Relaxed structures from a DFT study of Te on Si's site at the 90° Shockley partial in Si (Fd-3m)

They can include metastable forms and reference structures, such as a clean host or a free molecule. Learned potentials proposed many of the starting structures, and made any amorphous part.

The defect in the dipole's cell (Si575Te), relaxed in r2SCAN:
576
Lattice="18.8602 -18.9094 0.0129 21.0645 18.9094 -0.0214 0 0 15.3992" pbc="T T T"
Si 19.638 -16.16 0.015
Si 21.83 -15.367 0.015
Si 15.058 -13.008 0.013
Si 17.279 -12.217 0.01
Si 23.925 -12.163 0.013
Si 10.532 -9.869 0.012
Si 17.248 -9.853 0.007
Si 19.52 -6.682 0.006
Si 8.26 -5.883 0.01
Si 15.063 -5.896 0.002
Si 21.746 -5.886 0.002
Si 28.341 -5.926 0.022
Si 28.38 -3.58 0.03
Si 15.168 -3.531 0.005
Si 21.852 -3.529 0.009
Si 3.681 -2.762 0.02
Si 24.084 -2.741 0.001
Si 17.749 -0.394 0.01
Si 1.082 0.388 0.029
Si 19.986 0.406 -0.005
Si 34.008 2.7 0.015
Si 7.344 2.788 0
Si 20.272 2.753 0.006
Si 13.752 2.893 0.017
Si 29.33 3.434 0.047
Si 36.218 3.538 0.004
Si 15.962 3.603 0.008
Si 22.519 3.551 0.006
Si 29.358 5.83 0.022
Si 16.02 5.939 0.01
Si 22.624 5.907 0.004
Si 31.602 6.642 -0.002
Si 18.232 6.709 0.004
Si 24.866 6.683 0.007
Si 24.895 9.048 0.003
Si 11.645 9.062 -0.01
Si 18.25 9.055 0.006
Si 13.851 9.825 0.025
Si 20.458 9.848 0
Si 27.128 9.83 0.015
Si 20.422 12.203 -0.003
Si 27.105 12.204 0.002
Si 16.02 12.938 -0.011
Si 22.631 12.993 -0.005
Si 22.537 15.351 -0.007
Si 18.102 16.129 -0.011
Si 3.349 -0.403 0.081
Si 7.633 0.426 0.071
Si 13.825 12.158 0.058
Si 30.595 -2.853 0.157
Si 13.357 0.61 0.263
Si 31.131 -0.609 0.661
Si 11.142 0.615 1.254
Si 20.719 -9.93 1.733
Si 33.335 -0.614 1.659
Si 11.722 -3.425 1.804
Si 10.584 2.866 1.759
Si 16.313 -16.159 1.942
Si 18.518 -15.365 1.942
Si 18.408 -13.01 1.927
Si 25.03 -12.964 1.92
Si 13.883 -12.264 1.935
Si 20.628 -12.259 1.932
Si 13.854 -9.873 1.923
Si 27.191 -9.818 1.905
Si 16.077 -9.06 1.9
Si 29.408 -9.093 1.926
Si 9.426 -9.041 1.943
Si 22.855 -9.021 1.929
Si 29.398 -6.773 1.933
Si 16.156 -6.686 1.942
Si 22.841 -6.672 1.92
Si 9.434 -6.638 1.931
Si 18.383 -5.863 1.896
Si 25.057 -5.894 1.923
Si 11.684 -5.823 1.869
Si 4.836 -3.537 1.949
Si 18.512 -3.512 1.936
Si 25.138 -3.542 1.927
Si 33.746 -2.902 1.928
Si 14.057 -2.701 1.907
Si 20.768 -2.737 1.93
Si 21.058 -0.389 1.912
Si 27.61 -0.42 1.886
Si 23.323 0.405 1.864
Si 37.706 0.392 1.915
Si 23.631 2.749 1.919
Si 4.08 2.752 1.932
Si 16.978 2.756 1.937
Si 32.724 3.38 1.93
Si 19.204 3.547 1.934
Si 25.92 3.5 1.916
Si 6.23 3.603 1.905
Si 12.719 3.728 1.922
Si 32.711 5.794 1.919
Si 19.304 5.901 1.93
Si 25.992 5.873 1.922
Si 12.739 6.036 1.931
Si 14.954 6.738 1.935
Si 21.527 6.699 1.929
Si 8.347 6.768 1.861
Si 28.265 9.03 1.938
Si 14.956 9.065 1.946
Si 21.558 9.057 1.927
Si 17.155 9.846 1.93
Si 23.783 9.847 1.926
Si 17.116 12.188 1.928
Si 23.757 12.21 1.924
Si 19.309 12.986 1.923
Si 25.98 13.007 1.927
Si 19.209 15.335 1.915
Si 21.396 16.138 1.916
Si 21.079 18.496 1.926
Si 31.592 -6.011 2.021
Si 27.355 -2.776 1.957
Si 7.06 -2.708 1.956
Si 14.54 -0.374 2.009
Si 4.482 0.407 2.001
Si 16.756 0.403 1.961
Si 30.379 2.647 2.032
Si 28.251 6.633 1.961
Si 31.571 -3.687 2.09
Si 6.796 -0.342 2.107
Si 29.806 0.343 2.322
Si 11.241 -0.343 3.463
Si 34.241 0.322 3.677
Si 9.473 3.682 3.694
Si 26.099 -9.062 3.839
Si 12.761 -9.029 3.846
Si 26.091 -6.734 3.85
Si 12.784 -6.634 3.825
Si 24.092 -2.719 3.848
Si 10.662 -2.649 3.753
Si 24.31 -0.377 3.824
Si 36.559 -0.424 3.785
Si 1.103 0.396 3.847
Si 26.519 0.391 3.777
Si 33.964 2.682 3.829
Si 13.694 2.781 3.827
Si 22.533 3.546 3.845
Si 36.187 3.497 3.837
Si 22.636 5.908 3.848
Si 9.454 6.007 3.764
Si 24.88 6.688 3.844
Si 24.912 9.062 3.846
Si 20.413 12.193 3.848
Si 27.148 12.252 3.847
Si 22.621 12.983 3.847
Si 22.519 15.338 3.841
Si 18.106 16.14 3.839
Si 19.645 -16.154 3.87
Si 21.834 -15.359 3.871
Si 15.025 -13.052 3.86
Si 21.748 -13.008 3.863
Si 17.255 -12.302 3.862
Si 23.936 -12.201 3.858
Si 16.945 -9.995 3.86
Si 10.54 -9.872 3.863
Si 23.904 -9.859 3.855
Te 19.449 -9.04 3.857
Si 19.553 -6.358 3.855
Si 28.308 -6.034 3.854
Si 15.043 -5.868 3.863
Si 8.323 -5.804 3.865
Si 21.811 -5.843 3.855
Si 28.326 -3.725 3.863
Si 34.814 -3.615 3.88
Si 15.127 -3.491 3.87
Si 21.871 -3.5 3.851
Si 8.314 -3.389 3.854
Si 3.656 -2.771 3.865
Si 17.411 -2.735 3.866
Si 3.336 -0.411 3.871
Si 17.733 -0.39 3.922
Si 13.439 0.424 3.9
Si 20.004 0.401 3.872
Si 26.996 2.713 3.876
Si 20.286 2.75 3.855
Si 7.299 2.891 3.857
Si 15.911 3.553 3.857
Si 29.357 5.825 3.916
Si 15.998 5.905 3.859
Si 31.605 6.634 3.854
Si 18.214 6.687 3.853
Si 11.646 6.773 3.852
Si 18.24 9.037 3.85
Si 11.64 9.093 3.859
Si 13.859 9.815 3.878
Si 20.447 9.837 3.852
Si 27.15 9.861 3.855
Si 13.839 12.138 3.91
Si 16.018 12.953 3.862
Si 30.462 -2.868 4.026
Si 29.325 3.43 3.98
Si 7.708 0.6 4.123
Si 29.907 -0.617 4.529
Si 9.912 0.606 5.123
Si 27.695 -0.602 5.522
Si 10.451 2.851 5.627
Si 11.712 -3.435 5.739
Si 33.409 -0.438 5.716
Si 37.693 0.384 5.705
Si 8.361 6.749 5.714
Si 21.1 18.503 5.743
Si 16.289 -16.168 5.788
Si 18.501 -15.377 5.795
Si 18.398 -13.02 5.803
Si 25.029 -12.949 5.799
Si 20.621 -12.27 5.795
Si 13.925 -12.22 5.788
Si 13.874 -9.844 5.777
Si 27.199 -9.828 5.761
Si 29.403 -9.062 5.794
Si 9.426 -9.047 5.791
Si 16.094 -9.049 5.82
Si 22.846 -9.038 5.784
Si 16.168 -6.684 5.776
Si 22.823 -6.692 5.794
Si 29.395 -6.74 5.802
Si 9.434 -6.647 5.786
Si 31.6 -6.002 5.844
Si 18.393 -5.866 5.82
Si 25.035 -5.926 5.778
Si 11.678 -5.831 5.764
Si 4.82 -3.554 5.781
Si 25.088 -3.59 5.777
Si 18.525 -3.519 5.781
Si 27.298 -2.885 5.768
Si 33.701 -2.799 5.785
Si 7.03 -2.711 5.771
Si 14.018 -2.695 5.819
Si 20.779 -2.738 5.779
Si 21.075 -0.393 5.791
Si 4.321 0.4 5.823
Si 16.598 0.409 5.846
Si 23.307 0.417 5.771
Si 4.084 2.764 5.785
Si 16.966 2.75 5.784
Si 23.611 2.761 5.78
Si 19.2 3.54 5.776
Si 25.881 3.537 5.779
Si 32.848 3.498 5.788
Si 6.239 3.625 5.801
Si 12.665 3.582 5.754
Si 12.707 5.927 5.762
Si 19.302 5.898 5.776
Si 25.978 5.899 5.78
Si 32.771 5.871 5.777
Si 14.92 6.694 5.785
Si 21.529 6.69 5.773
Si 28.23 6.668 5.81
Si 14.939 9.034 5.8
Si 21.558 9.05 5.774
Si 28.257 9.051 5.788
Si 17.146 9.814 5.777
Si 23.783 9.835 5.773
Si 17.12 12.155 5.773
Si 23.752 12.198 5.769
Si 19.305 12.984 5.772
Si 25.973 12.992 5.77
Si 19.214 15.341 5.767
Si 21.403 16.141 5.767
Si 31.574 -3.679 5.898
Si 6.531 -0.377 5.883
Si 14.276 -0.335 5.946
Si 30.626 2.675 5.891
Si 20.709 -9.943 5.984
Si 31.226 0.368 6.177
Si 9.818 -0.373 7.309
Si 26.775 0.339 7.539
Si 10.411 -2.682 7.596
Si 24.455 -0.401 7.638
Si 34.514 0.366 7.602
Si 9.469 3.675 7.587
Si 9.445 5.998 7.642
Si 19.638 -16.16 7.722
Si 21.83 -15.368 7.725
Si 15.057 -13.008 7.717
Si 21.746 -13.011 7.731
Si 17.279 -12.217 7.724
Si 23.925 -12.163 7.712
Si 10.532 -9.87 7.722
Si 17.249 -9.853 7.718
Si 23.916 -9.819 7.724
Si 12.761 -9.055 7.706
Si 26.121 -9.03 7.69
Si 12.81 -6.669 7.674
Si 19.52 -6.683 7.716
Si 26.129 -6.69 7.703
Si 8.26 -5.884 7.71
Si 15.063 -5.897 7.708
Si 21.746 -5.887 7.714
Si 28.341 -5.925 7.723
Si 28.381 -3.579 7.731
Si 34.805 -3.637 7.686
Si 8.188 -3.511 7.699
Si 15.169 -3.532 7.703
Si 21.852 -3.529 7.707
Si 3.681 -2.762 7.72
Si 17.438 -2.74 7.709
Si 24.083 -2.741 7.699
Si 17.751 -0.394 7.716
Si 36.722 -0.417 7.665
Si 1.082 0.388 7.731
Si 19.986 0.407 7.694
Si 27.025 2.698 7.667
Si 34.009 2.699 7.715
Si 7.344 2.788 7.702
Si 20.273 2.753 7.705
Si 13.752 2.893 7.716
Si 29.329 3.433 7.747
Si 36.218 3.538 7.706
Si 15.962 3.604 7.706
Si 22.52 3.551 7.704
Si 29.358 5.829 7.722
Si 16.021 5.939 7.709
Si 22.624 5.907 7.704
Si 31.601 6.641 7.702
Si 11.65 6.74 7.683
Si 18.232 6.709 7.702
Si 24.867 6.683 7.706
Si 24.895 9.048 7.703
Si 11.645 9.062 7.691
Si 18.251 9.055 7.705
Si 13.851 9.825 7.725
Si 20.458 9.848 7.698
Si 27.128 9.83 7.715
Si 20.422 12.203 7.697
Si 27.105 12.205 7.701
Si 16.02 12.938 7.689
Si 22.631 12.993 7.695
Si 22.537 15.351 7.693
Si 18.102 16.129 7.69
Si 19.46 -9.039 7.751
Si 3.35 -0.403 7.782
Si 7.633 0.425 7.772
Si 13.825 12.158 7.758
Si 30.596 -2.854 7.859
Si 13.356 0.61 7.962
Si 31.132 -0.61 8.362
Si 11.142 0.615 8.953
Si 33.336 -0.609 9.362
Si 11.723 -3.425 9.505
Si 10.584 2.866 9.459
Si 16.319 -16.153 9.643
Si 18.52 -15.354 9.645
Si 18.417 -12.998 9.643
Si 25.027 -12.961 9.624
Si 13.887 -12.259 9.64
Si 20.623 -12.205 9.64
Si 13.882 -9.868 9.63
Si 20.602 -9.848 9.647
Si 27.194 -9.818 9.611
Si 16.12 -9.063 9.642
Si 29.41 -9.093 9.628
Si 9.422 -9.041 9.647
Si 22.805 -9.033 9.636
Si 29.4 -6.773 9.634
Si 16.163 -6.689 9.639
Si 22.833 -6.683 9.635
Si 9.434 -6.638 9.631
Si 18.404 -5.902 9.639
Si 25.048 -5.9 9.626
Si 11.686 -5.823 9.569
Si 4.835 -3.537 9.649
Si 18.519 -3.537 9.638
Si 25.135 -3.548 9.626
Si 33.746 -2.899 9.629
Si 14.059 -2.704 9.607
Si 20.767 -2.742 9.629
Si 21.053 -0.393 9.611
Si 27.608 -0.422 9.585
Si 23.321 0.398 9.562
Si 37.707 0.397 9.615
Si 23.627 2.746 9.618
Si 4.08 2.751 9.638
Si 16.975 2.758 9.637
Si 32.727 3.382 9.631
Si 19.202 3.546 9.632
Si 25.917 3.496 9.615
Si 6.229 3.605 9.605
Si 12.719 3.728 9.621
Si 32.714 5.797 9.621
Si 19.303 5.901 9.629
Si 25.99 5.87 9.621
Si 12.739 6.036 9.63
Si 14.954 6.738 9.634
Si 21.526 6.698 9.628
Si 8.344 6.769 9.562
Si 28.262 9.03 9.64
Si 14.957 9.066 9.645
Si 21.557 9.057 9.626
Si 17.156 9.846 9.629
Si 23.781 9.846 9.625
Si 17.117 12.188 9.627
Si 23.756 12.21 9.624
Si 19.309 12.986 9.623
Si 25.98 13.006 9.627
Si 19.21 15.335 9.615
Si 21.396 16.138 9.616
Si 21.079 18.496 9.627
Si 31.593 -6.011 9.722
Si 27.352 -2.779 9.657
Si 7.06 -2.709 9.657
Si 14.538 -0.374 9.708
Si 4.483 0.405 9.703
Si 16.754 0.406 9.662
Si 30.38 2.646 9.732
Si 28.249 6.631 9.661
Si 31.572 -3.686 9.791
Si 6.796 -0.343 9.807
Si 29.805 0.341 10.023
Si 11.24 -0.342 11.162
Si 34.249 0.333 11.377
Si 9.473 3.683 11.394
Si 26.091 -9.064 11.539
Si 12.769 -9.032 11.547
Si 26.091 -6.736 11.55
Si 12.79 -6.633 11.524
Si 24.071 -2.75 11.547
Si 10.661 -2.648 11.453
Si 24.294 -0.397 11.523
Si 36.562 -0.422 11.484
Si 1.103 0.398 11.546
Si 26.51 0.377 11.477
Si 33.98 2.699 11.528
Si 13.693 2.781 11.527
Si 22.53 3.543 11.545
Si 36.204 3.526 11.536
Si 22.632 5.905 11.547
Si 9.453 6.007 11.463
Si 24.877 6.685 11.544
Si 24.908 9.06 11.546
Si 20.413 12.192 11.548
Si 27.147 12.251 11.546
Si 22.62 12.982 11.546
Si 22.518 15.338 11.541
Si 18.107 16.142 11.538
Si 19.647 -16.153 11.569
Si 21.832 -15.349 11.57
Si 15.056 -13.018 11.559
Si 21.735 -12.998 11.563
Si 17.278 -12.219 11.562
Si 23.925 -12.193 11.557
Si 10.543 -9.872 11.563
Si 17.253 -9.856 11.558
Si 23.891 -9.849 11.555
Si 19.474 -9.056 11.556
Si 19.519 -6.696 11.555
Si 28.307 -6.035 11.554
Si 15.05 -5.871 11.562
Si 21.739 -5.895 11.555
Si 8.322 -5.805 11.564
Si 28.325 -3.727 11.563
Si 34.815 -3.614 11.58
Si 15.13 -3.494 11.569
Si 21.845 -3.542 11.551
Si 8.313 -3.39 11.554
Si 3.655 -2.772 11.564
Si 17.421 -2.741 11.565
Si 3.335 -0.413 11.57
Si 17.731 -0.393 11.621
Si 13.438 0.423 11.6
Si 20.001 0.399 11.571
Si 20.281 2.75 11.554
Si 26.987 2.703 11.576
Si 7.3 2.891 11.556
Si 15.909 3.556 11.557
Si 29.354 5.822 11.616
Si 15.997 5.907 11.559
Si 31.604 6.634 11.554
Si 18.214 6.687 11.552
Si 11.646 6.773 11.552
Si 18.24 9.037 11.55
Si 11.644 9.093 11.558
Si 13.861 9.816 11.578
Si 20.447 9.837 11.552
Si 27.145 9.86 11.555
Si 13.841 12.138 11.61
Si 16.019 12.954 11.562
Si 30.461 -2.869 11.726
Si 29.321 3.424 11.68
Si 7.708 0.601 11.823
Si 29.904 -0.617 12.23
Si 9.912 0.607 12.823
Si 27.692 -0.607 13.223
Si 10.451 2.851 13.327
Si 11.712 -3.434 13.437
Si 33.41 -0.433 13.413
Si 37.694 0.389 13.404
Si 8.359 6.749 13.413
Si 21.1 18.504 13.442
Si 16.294 -16.162 13.486
Si 18.503 -15.366 13.491
Si 18.407 -13.007 13.486
Si 25.025 -12.946 13.494
Si 13.931 -12.212 13.482
Si 20.614 -12.214 13.486
Si 20.591 -9.858 13.47
Si 13.904 -9.837 13.47
Si 27.201 -9.827 13.455
Si 22.794 -9.05 13.476
Si 29.405 -9.062 13.492
Si 9.422 -9.048 13.486
Si 16.137 -9.05 13.478
Si 16.176 -6.684 13.479
Si 22.816 -6.704 13.478
Si 29.396 -6.74 13.501
Si 9.434 -6.647 13.485
Si 31.601 -6.001 13.543
Si 18.415 -5.901 13.477
Si 25.026 -5.933 13.475
Si 11.68 -5.832 13.462
Si 4.82 -3.554 13.48
Si 25.084 -3.597 13.478
Si 18.532 -3.542 13.479
Si 27.295 -2.889 13.468
Si 33.701 -2.796 13.483
Si 7.029 -2.712 13.47
Si 14.02 -2.696 13.517
Si 20.779 -2.744 13.478
Si 21.07 -0.397 13.491
Si 4.321 0.399 13.521
Si 16.596 0.412 13.542
Si 23.305 0.41 13.472
Si 4.084 2.763 13.479
Si 16.963 2.753 13.483
Si 23.607 2.757 13.48
Si 19.199 3.54 13.477
Si 25.877 3.533 13.48
Si 32.853 3.503 13.486
Si 6.238 3.628 13.5
Si 12.665 3.582 13.454
Si 12.707 5.927 13.462
Si 19.301 5.898 13.476
Si 25.974 5.897 13.479
Si 32.776 5.876 13.475
Si 14.92 6.695 13.485
Si 21.528 6.69 13.473
Si 28.227 6.666 13.509
Si 14.939 9.034 13.5
Si 21.557 9.049 13.474
Si 28.253 9.05 13.485
Si 17.147 9.814 13.477
Si 23.781 9.834 13.473
Si 17.12 12.155 13.472
Si 23.751 12.198 13.468
Si 19.305 12.984 13.471
Si 25.973 12.992 13.47
Si 19.214 15.341 13.466
Si 21.402 16.142 13.466
Si 31.575 -3.678 13.597
Si 6.531 -0.377 13.583
Si 14.274 -0.335 13.645
Si 30.63 2.677 13.589
Si 31.227 0.369 13.875
Si 9.819 -0.373 15.009
Si 26.775 0.339 15.239
Si 10.411 -2.682 15.295
Si 24.455 -0.401 15.341
Si 34.513 0.366 15.301
Si 9.469 3.675 15.287
Si 9.445 5.998 15.34
Si 21.745 -13.011 15.397
Si 23.916 -9.82 15.39
Si 12.761 -9.053 15.387
Si 19.46 -9.038 15.37
Si 26.121 -9.03 15.38
Si 12.809 -6.669 15.375
Si 26.129 -6.69 15.397
Si 34.805 -3.637 15.383
Si 8.188 -3.511 15.397
Si 17.437 -2.739 15.396
Si 36.722 -0.416 15.362
Si 27.025 2.698 15.367
Si 11.65 6.74 15.382
